Relaxed structures from a DFT study of the CsCl-type RuAl(110) / 6 atomic planes of rock-salt TiN(001) / CsCl-type RuAl(110) junction

They can include metastable forms and reference structures, such as a clean host or a free molecule. Learned potentials proposed many of the starting structures, and made any amorphous part.

The stack (69 Al, 60 N, 69 Ru and 60 Ti atoms), relaxed in r2SCAN under constraints:
258
Lattice="4.2232 0 0 0 20.9745 0 0 0 46" pbc="T T F"
Ru 2.112 0 6.5
Al 0 1.498 6.5
Ru 2.112 2.996 6.5
Al 0 4.495 6.5
Ru 2.112 5.993 6.5
Al 0 7.491 6.5
Ru 2.112 8.989 6.5
Al 0 10.487 6.5
Ru 2.112 11.985 6.5
Al 0 13.484 6.5
Ru 2.112 14.982 6.5
Al 0 16.48 6.5
Ru 2.112 17.978 6.5
Al 0 19.476 6.5
Ru 0 0 8.605
Al 2.112 1.498 8.605
Ru 0 2.996 8.605
Al 2.112 4.495 8.605
Ru 0 5.993 8.605
Al 2.112 7.491 8.605
Ru 0 8.989 8.605
Al 2.112 10.487 8.605
Ru 0 11.985 8.605
Al 2.112 13.484 8.605
Ru 0 14.982 8.605
Al 2.112 16.48 8.605
Ru 0 17.978 8.605
Al 2.112 19.476 8.605
Al 0 1.442 10.672
Ru 2.111 2.999 10.704
Al 0 4.557 10.672
Ru 2.112 6.041 10.705
Al 0 7.513 10.725
Ru 2.112 8.978 10.75
Al 0 10.426 10.692
Ru 2.112 11.947 10.68
Al 0 13.487 10.654
Ru 2.112 15.023 10.68
Al 0 16.542 10.694
Al 0 19.454 10.725
Ru 2.111 20.928 10.703
Ru 2.111 17.989 10.75
Al 2.112 13.489 12.643
Al 2.112 1.389 12.719
Ru 0 3.005 12.665
Al 2.111 4.614 12.729
Ru 0 11.939 12.702
Ru 0 15.033 12.709
Ru 4.223 6.047 12.864
Al 2.111 7.51 12.942
Ru 4.223 8.97 12.936
Al 2.111 10.44 12.87
Al 2.112 16.528 12.877
Ru 0 17.999 12.939
Al 2.112 19.461 12.939
Ru 0 20.926 12.855
Al 0 13.483 14.587
Al 0 1.569 14.672
Ru 2.111 3 14.661
Al 0 4.431 14.691
Al 0 10.606 14.839
Ru 2.112 12.122 14.839
Ru 2.111 14.846 14.851
Al 0 16.362 14.854
Al 4.223 7.449 15.036
Al 0 19.538 15.029
Ru 2.112 0.191 15.212
Ru 2.111 5.829 15.231
Ru 2.111 9.061 15.323
Ru 2.111 17.926 15.315
Ti 2.111 3.039 16.911
Ti 2.111 11.453 17.134
Ti 2.111 15.572 17.145
N 2.111 0.885 17.302
N 2.111 5.173 17.319
Ti 2.111 7.289 17.318
Ti 0 13.51 17.275
Ti 2.111 19.739 17.304
Ti 0 0.873 17.382
N 4.222 3.037 17.394
Ti 0 5.189 17.391
Ti 4.222 9.343 17.437
N 2.111 9.364 17.424
Ti 0 17.682 17.422
N 2.112 17.663 17.41
N 4.222 7.274 17.501
N 0 11.419 17.511
N 4.223 15.605 17.495
N 0 19.755 17.478
N 2.111 13.505 17.617
N 0 0.925 19.439
Ti 2.111 0.953 19.445
Ti 4.223 3.028 19.432
N 2.111 3.029 19.467
Ti 2.111 5.109 19.46
N 4.222 5.134 19.453
N 2.111 7.238 19.5
Ti 4.223 7.245 19.55
N 4.222 9.344 19.526
Ti 2.111 9.367 19.546
N 0 17.684 19.504
Ti 2.111 17.66 19.522
N 2.111 19.795 19.479
Ti 4.223 19.791 19.524
N 2.111 11.429 19.598
Ti 4.223 11.444 19.572
N 0 13.51 19.564
Ti 2.111 13.51 19.553
Ti 0 15.575 19.556
N 2.112 15.593 19.565
N 2.111 0.93 21.576
Ti 4.223 0.938 21.573
N 0 3.028 21.577
Ti 2.111 3.028 21.624
Ti 0 5.118 21.593
N 2.111 5.126 21.587
N 4.222 7.23 21.634
Ti 0 17.691 21.646
N 2.111 17.697 21.619
N 0 19.803 21.61
Ti 2.111 19.805 21.645
Ti 2.111 7.226 21.669
N 2.111 9.333 21.655
Ti 4.223 9.345 21.68
N 4.223 11.428 21.725
Ti 0 13.505 21.748
N 2.111 13.51 21.745
N 0 15.597 21.68
Ti 2.111 15.588 21.736
Ti 2.111 11.436 21.76
Ti 2.111 0.938 23.731
N 4.222 0.932 23.721
N 2.111 3.027 23.716
Ti 4.223 3.025 23.669
N 0 5.122 23.736
Ti 2.111 5.116 23.736
N 2.111 7.223 23.744
Ti 4.222 7.222 23.705
Ti 2.111 17.702 23.739
Ti 0 19.811 23.682
N 2.111 19.808 23.718
Ti 2.111 9.334 23.788
N 4.222 9.327 23.816
Ti 4.223 11.433 23.838
Ti 0 15.591 23.773
N 2.111 15.602 23.822
N 0 17.703 23.768
N 2.111 11.423 23.876
N 0 13.512 23.903
Ti 2.111 13.508 23.866
Ti 4.223 0.961 25.843
N 4.223 3.02 25.829
Ti 2.111 7.223 25.826
Ti 4.223 17.703 25.847
Ti 2.111 19.809 25.799
N 4.222 19.814 25.847
N 2.111 0.929 25.854
Ti 2.111 3.018 25.857
N 2.111 5.116 25.858
Ti 4.222 5.079 25.851
N 0 7.21 25.871
N 2.111 9.33 25.918
Ti 4.222 9.331 25.916
Ti 2.111 15.601 25.917
N 2.111 17.71 25.862
Ti 2.111 11.438 26.016
Ti 4.223 13.523 26.043
N 0 15.607 25.956
N 4.222 11.426 26.054
N 2.111 13.516 26.078
Ti 2.111 0.891 27.905
N 2.111 3.018 27.902
Ti 2.111 5.135 27.913
N 2.111 7.214 27.891
Ti 2.111 17.746 27.938
N 4.223 17.729 27.912
N 2.111 19.783 27.871
N 4.222 0.895 27.981
N 4.223 5.12 27.975
Ti 4.223 7.211 28.014
Ti 2.111 9.249 27.973
N 4.223 9.296 27.96
N 2.111 15.695 27.988
Ti 4.223 19.775 28.002
Ti 0 15.68 28.129
Ti 4.223 11.405 28.192
N 4.223 13.532 28.215
Ti 2.111 13.57 28.219
N 2.111 11.401 28.275
Ti 4.222 3.013 28.375
Ru 4.223 9.038 29.972
Ru 4.223 17.816 29.969
Ru 0 0.147 30.079
Ru 4.222 5.739 30.06
Al 2.111 7.372 30.19
Ru 0 14.337 30.168
Al 2.111 15.992 30.183
Al 2.111 19.484 30.199
Al 2.111 10.64 30.29
Al 2.111 1.508 30.587
Ru 4.222 2.923 30.607
Al 2.111 4.357 30.56
Ru 2.111 8.984 32.21
Ru 2.111 17.819 32.162
Ru 2.111 6.01 32.346
Al 4.222 7.484 32.268
Al 4.222 10.479 32.284
Ru 2.11 12.062 32.267
Ru 2.111 14.806 32.33
Al 0 16.326 32.267
Al 4.222 19.338 32.268
Ru 2.111 20.821 32.353
Al 4.222 1.296 32.51
Al 4.223 4.568 32.492
Al 4.222 13.424 32.503
Ru 2.111 2.938 32.565
Al 2.111 7.494 34.431
Ru 4.222 8.951 34.418
Al 2.111 10.436 34.384
Al 2.111 16.408 34.391
Ru 4.222 17.875 34.405
Al 2.11 19.328 34.42
Al 2.11 1.352 34.512
Ru 4.222 2.931 34.476
Al 2.111 4.511 34.512
Ru 4.222 6 34.48
Ru 4.222 11.896 34.453
Al 2.111 13.421 34.507
Ru 4.222 14.94 34.481
Ru 4.222 20.828 34.482
Al 4.222 1.431 36.552
Ru 2.111 2.929 36.552
Al 4.222 4.427 36.552
Ru 2.111 5.926 36.552
Al 4.222 7.424 36.552
Ru 2.111 8.922 36.552
Al 4.222 10.42 36.552
Ru 2.111 11.918 36.552
Al 4.222 13.416 36.552
Ru 2.111 14.915 36.552
Al 4.222 16.413 36.552
Ru 2.111 17.911 36.552
Al 4.222 19.409 36.552
Ru 2.111 20.907 36.552
Al 2.111 1.431 38.657
Ru 4.222 2.929 38.657
Al 2.111 4.427 38.657
Ru 4.222 5.926 38.657
Al 2.111 7.424 38.657
Ru 4.222 8.922 38.657
Al 2.111 10.42 38.657
Ru 4.222 11.918 38.657
Al 2.111 13.416 38.657
Ru 4.222 14.915 38.657
Al 2.111 16.413 38.657
Ru 4.222 17.911 38.657
Al 2.111 19.409 38.657
Ru 4.222 20.907 38.657

One of the parted halves (35 Al, 60 N, 35 Ru and 60 Ti atoms), relaxed in r2SCAN with the first 28 atoms held:
190
Lattice="4.2232 0 0 0 20.9745 0 0 0 46" pbc="T T F"
Ru 2.112 0 6.5
Al 0 1.498 6.5
Ru 2.112 2.996 6.5
Al 0 4.495 6.5
Ru 2.112 5.993 6.5
Al 0 7.491 6.5
Ru 2.112 8.989 6.5
Al 0 10.487 6.5
Ru 2.112 11.985 6.5
Al 0 13.484 6.5
Ru 2.112 14.982 6.5
Al 0 16.48 6.5
Ru 2.112 17.978 6.5
Al 0 19.476 6.5
Ru 0 0 8.605
Al 2.112 1.498 8.605
Ru 0 2.996 8.605
Al 2.112 4.495 8.605
Ru 0 5.993 8.605
Al 2.112 7.491 8.605
Ru 0 8.989 8.605
Al 2.112 10.487 8.605
Ru 0 11.985 8.605
Al 2.112 13.484 8.605
Ru 0 14.982 8.605
Al 2.112 16.48 8.605
Ru 0 17.978 8.605
Al 2.112 19.476 8.605
Ru 2.113 0.04 10.683
Al 0.001 1.56 10.692
Ru 2.113 3.011 10.744
Al 0.001 4.474 10.723
Ru 2.113 5.947 10.704
Al 0.001 7.433 10.673
Ru 2.113 8.988 10.705
Al 0.001 10.543 10.673
Ru 2.113 12.031 10.704
Al 0.002 13.504 10.724
Ru 2.113 14.967 10.747
Al 0.001 16.418 10.694
Ru 2.113 17.934 10.682
Al 0.001 19.473 10.656
Al 2.114 19.471 12.634
Ru 0.002 0.048 12.706
Al 2.114 7.376 12.728
Ru 0.002 8.986 12.669
Al 2.114 10.597 12.725
Ru 0.002 17.926 12.713
Al 2.114 1.559 12.859
Ru 0.003 3.019 12.929
Al 2.114 4.48 12.941
Ru 0.003 5.941 12.859
Ru 0.002 12.033 12.857
Al 2.114 13.495 12.943
Ru 0.002 14.957 12.934
Al 2.113 16.421 12.867
Al 0.003 19.477 14.607
Al 0.004 7.554 14.69
Ru 2.115 8.986 14.666
Al 0.004 10.418 14.686
Al 0.004 1.396 14.841
Ru 2.115 18.1 14.82
Ru 2.114 20.855 14.804
Al 0.004 16.58 14.852
Al 0.004 4.547 15.038
Al 0.004 13.421 15.037
Ru 2.116 6.164 15.217
Ru 2.115 11.801 15.215
Ru 2.116 2.937 15.304
Ru 2.116 15.03 15.308
Ti 2.118 8.973 16.918
Ti 2.118 0.553 17.093
Ti 2.118 17.387 17.107
Ti 2.118 4.727 17.308
N 2.117 6.84 17.326
N 2.118 11.108 17.325
Ti 2.118 13.221 17.31
N 2.118 2.645 17.405
Ti 0.006 2.661 17.429
Ti 0.006 6.825 17.409
N 0.006 8.973 17.41
Ti 0.006 11.121 17.41
Ti 0.006 15.285 17.43
N 2.117 15.299 17.41
Ti 0.007 19.458 17.433
N 0.006 0.588 17.469
N 0.006 4.737 17.486
N 0.006 13.21 17.488
N 0.006 17.355 17.472
N 2.118 19.459 17.551
Ti 0.007 0.574 19.544
N 2.119 0.575 19.541
Ti 2.118 2.643 19.535
N 0.007 2.666 19.508
Ti 0.007 4.765 19.543
N 2.118 4.771 19.49
N 0.006 6.872 19.465
Ti 2.118 6.901 19.495
Ti 0.007 8.972 19.458
N 2.118 8.973 19.49
Ti 2.118 11.044 19.496
N 0.007 11.073 19.465
Ti 0.006 13.179 19.544
N 2.118 13.173 19.491
N 0.007 15.278 19.511
Ti 2.118 15.3 19.54
Ti 0.007 17.37 19.547
N 2.118 17.369 19.54
N 0.007 19.459 19.525
Ti 2.118 19.459 19.55
Ti 0.007 2.67 21.635
N 2.119 2.675 21.647
Ti 2.119 4.778 21.647
Ti 0.007 6.883 21.589
N 2.119 6.876 21.618
N 0.007 8.972 21.635
Ti 2.118 8.972 21.649
Ti 0.007 11.061 21.59
N 2.118 11.068 21.619
Ti 2.119 13.166 21.649
Ti 0.007 15.273 21.637
N 2.118 15.269 21.649
Ti 0.007 19.46 21.645
N 0.007 0.58 21.688
Ti 2.118 0.572 21.697
N 0.007 4.776 21.657
N 0.007 13.168 21.659
N 0.007 17.364 21.689
Ti 2.119 17.372 21.696
N 2.119 19.459 21.701
N 0.007 6.877 23.733
N 2.119 8.972 23.743
N 0.007 11.067 23.733
Ti 0.007 0.581 23.807
N 2.119 0.583 23.79
N 0.007 2.68 23.762
Ti 2.119 2.681 23.783
Ti 0.007 4.78 23.759
N 2.119 4.778 23.754
Ti 2.119 6.874 23.76
Ti 0.007 8.972 23.772
Ti 2.119 11.069 23.761
Ti 0.007 13.164 23.76
N 2.119 13.166 23.756
N 0.007 15.264 23.764
Ti 2.119 15.262 23.783
Ti 0.007 17.363 23.807
N 2.119 17.361 23.79
N 0.007 19.459 23.789
Ti 2.119 19.459 23.811
Ti 2.119 8.972 25.84
N 0.007 0.584 25.92
Ti 2.119 0.585 25.885
Ti 0.007 2.684 25.897
N 2.119 2.682 25.906
N 0.007 4.779 25.889
Ti 2.119 4.779 25.857
Ti 0.007 6.873 25.876
N 2.119 6.875 25.882
N 0.007 8.971 25.88
Ti 0.007 11.07 25.877
N 2.119 11.067 25.882
N 0.007 13.164 25.89
Ti 2.119 13.164 25.858
Ti 0.007 15.259 25.898
N 2.119 15.261 25.906
N 0.007 17.36 25.92
Ti 2.119 17.358 25.886
Ti 0.007 19.459 25.925
N 2.119 19.459 25.932
Ti 0.008 0.587 27.914
Ti 2.119 2.689 27.9
Ti 0.008 4.784 27.888
Ti 2.119 6.877 27.876
Ti 0.008 8.971 27.873
Ti 2.119 11.065 27.877
Ti 0.008 13.158 27.889
Ti 2.119 15.254 27.9
Ti 0.008 17.356 27.914
Ti 2.119 19.459 27.922
N 2.119 4.784 28.047
N 2.119 8.971 28.036
N 2.119 13.159 28.048
N 2.119 0.588 28.076
N 0.007 2.688 28.076
N 0.007 6.878 28.055
N 0.007 11.065 28.056
N 0.007 15.255 28.076
N 2.119 17.355 28.076
N 0.007 19.459 28.098

One of the parted halves (35 Al and 35 Ru atoms), relaxed in r2SCAN with the first 28 atoms held:
70
Lattice="4.2232 0 0 0 20.9745 0 0 0 46" pbc="T T F"
Al 2.11 1.188 36.807
Ru 4.222 2.686 36.807
Al 2.11 4.184 36.807
Ru 4.222 5.682 36.807
Al 2.11 7.18 36.807
Ru 4.222 8.679 36.807
Al 2.11 10.177 36.807
Ru 4.222 11.675 36.807
Al 2.11 13.173 36.807
Ru 4.222 14.671 36.807
Al 2.11 16.169 36.807
Ru 4.222 17.668 36.807
Al 2.11 19.166 36.807
Ru 4.222 20.664 36.807
Al 4.222 1.188 38.911
Ru 2.11 2.686 38.911
Al 4.222 4.184 38.911
Ru 2.11 5.682 38.911
Al 4.222 7.18 38.911
Ru 2.11 8.679 38.911
Al 4.222 10.177 38.911
Ru 2.11 11.675 38.911
Al 4.222 13.173 38.911
Ru 2.11 14.671 38.911
Al 4.222 16.169 38.911
Ru 2.11 17.668 38.911
Al 4.222 19.166 38.911
Ru 2.11 20.664 38.911
Al 4.216 1.188 30.547
Ru 2.105 2.685 30.52
Al 4.216 4.183 30.546
Ru 2.105 5.681 30.52
Al 4.216 7.18 30.547
Ru 2.105 8.678 30.521
Al 4.216 10.177 30.547
Ru 2.105 11.675 30.521
Al 4.216 13.174 30.547
Ru 2.105 14.672 30.521
Al 4.216 16.17 30.547
Ru 2.105 17.668 30.521
Al 4.216 19.167 30.546
Ru 2.104 20.665 30.52
Al 2.105 1.188 32.606
Ru 4.217 2.686 32.629
Al 2.106 4.184 32.606
Ru 4.217 5.682 32.629
Al 2.106 7.179 32.606
Ru 4.217 8.678 32.63
Al 2.106 10.177 32.606
Ru 4.217 11.675 32.63
Al 2.106 13.174 32.606
Ru 4.218 14.672 32.63
Al 2.106 16.17 32.606
Ru 4.218 17.668 32.629
Al 2.106 19.166 32.606
Ru 4.217 20.664 32.629
Al 4.219 1.188 34.718
Ru 2.108 2.686 34.71
Al 4.219 4.184 34.718
Ru 2.108 5.682 34.71
Al 4.219 7.18 34.718
Ru 2.108 8.679 34.71
Al 4.22 10.177 34.719
Ru 2.108 11.675 34.71
Al 4.22 13.173 34.719
Ru 2.108 14.671 34.71
Al 4.22 16.17 34.719
Ru 2.108 17.668 34.71
Al 4.22 19.166 34.718
Ru 2.108 20.664 34.71

One of the parted halves (35 Al and 35 Ru atoms, net moment 6.7 μB), relaxed in r2SCAN with the first 28 atoms held:
70
Lattice="4.2232 0 0 0 20.9745 0 0 0 46" pbc="T T F"
Al 2.11 1.188 36.807
Ru 4.222 2.686 36.807
Al 2.11 4.184 36.807
Ru 4.222 5.682 36.807
Al 2.11 7.18 36.807
Ru 4.222 8.679 36.807
Al 2.11 10.177 36.807
Ru 4.222 11.675 36.807
Al 2.11 13.173 36.807
Ru 4.222 14.671 36.807
Al 2.11 16.169 36.807
Ru 4.222 17.668 36.807
Al 2.11 19.166 36.807
Ru 4.222 20.664 36.807
Al 4.222 1.188 38.911
Ru 2.11 2.686 38.911
Al 4.222 4.184 38.911
Ru 2.11 5.682 38.911
Al 4.222 7.18 38.911
Ru 2.11 8.679 38.911
Al 4.222 10.177 38.911
Ru 2.11 11.675 38.911
Al 4.222 13.173 38.911
Ru 2.11 14.671 38.911
Al 4.222 16.169 38.911
Ru 2.11 17.668 38.911
Al 4.222 19.166 38.911
Ru 2.11 20.664 38.911
Al 4.215 1.188 30.54
Ru 2.103 2.686 30.517
Al 4.215 4.184 30.54
Ru 2.103 5.681 30.517
Al 4.216 7.18 30.541
Ru 2.105 8.677 30.517
Al 4.217 10.176 30.543
Ru 2.105 11.675 30.518
Al 4.217 13.174 30.542
Ru 2.105 14.672 30.518
Al 4.216 16.17 30.542
Ru 2.105 17.669 30.518
Al 4.216 19.166 30.541
Ru 2.103 20.665 30.517
Al 2.104 1.188 32.61
Ru 4.216 2.686 32.622
Al 2.105 4.184 32.61
Ru 4.216 5.681 32.623
Al 2.105 7.18 32.61
Ru 4.217 8.678 32.624
Al 2.106 10.176 32.61
Ru 4.218 11.675 32.624
Al 2.106 13.173 32.61
Ru 4.218 14.672 32.624
Al 2.106 16.17 32.61
Ru 4.218 17.669 32.623
Al 2.105 19.167 32.611
Ru 4.216 20.665 32.622
Al 4.219 1.188 34.715
Ru 2.107 2.686 34.71
Al 4.219 4.184 34.715
Ru 2.108 5.682 34.71
Al 4.219 7.18 34.715
Ru 2.107 8.678 34.71
Al 4.219 10.177 34.716
Ru 2.108 11.675 34.71
Al 4.219 13.173 34.716
Ru 2.108 14.671 34.71
Al 4.219 16.17 34.716
Ru 2.108 17.668 34.71
Al 4.219 19.166 34.715
Ru 2.107 20.664 34.711
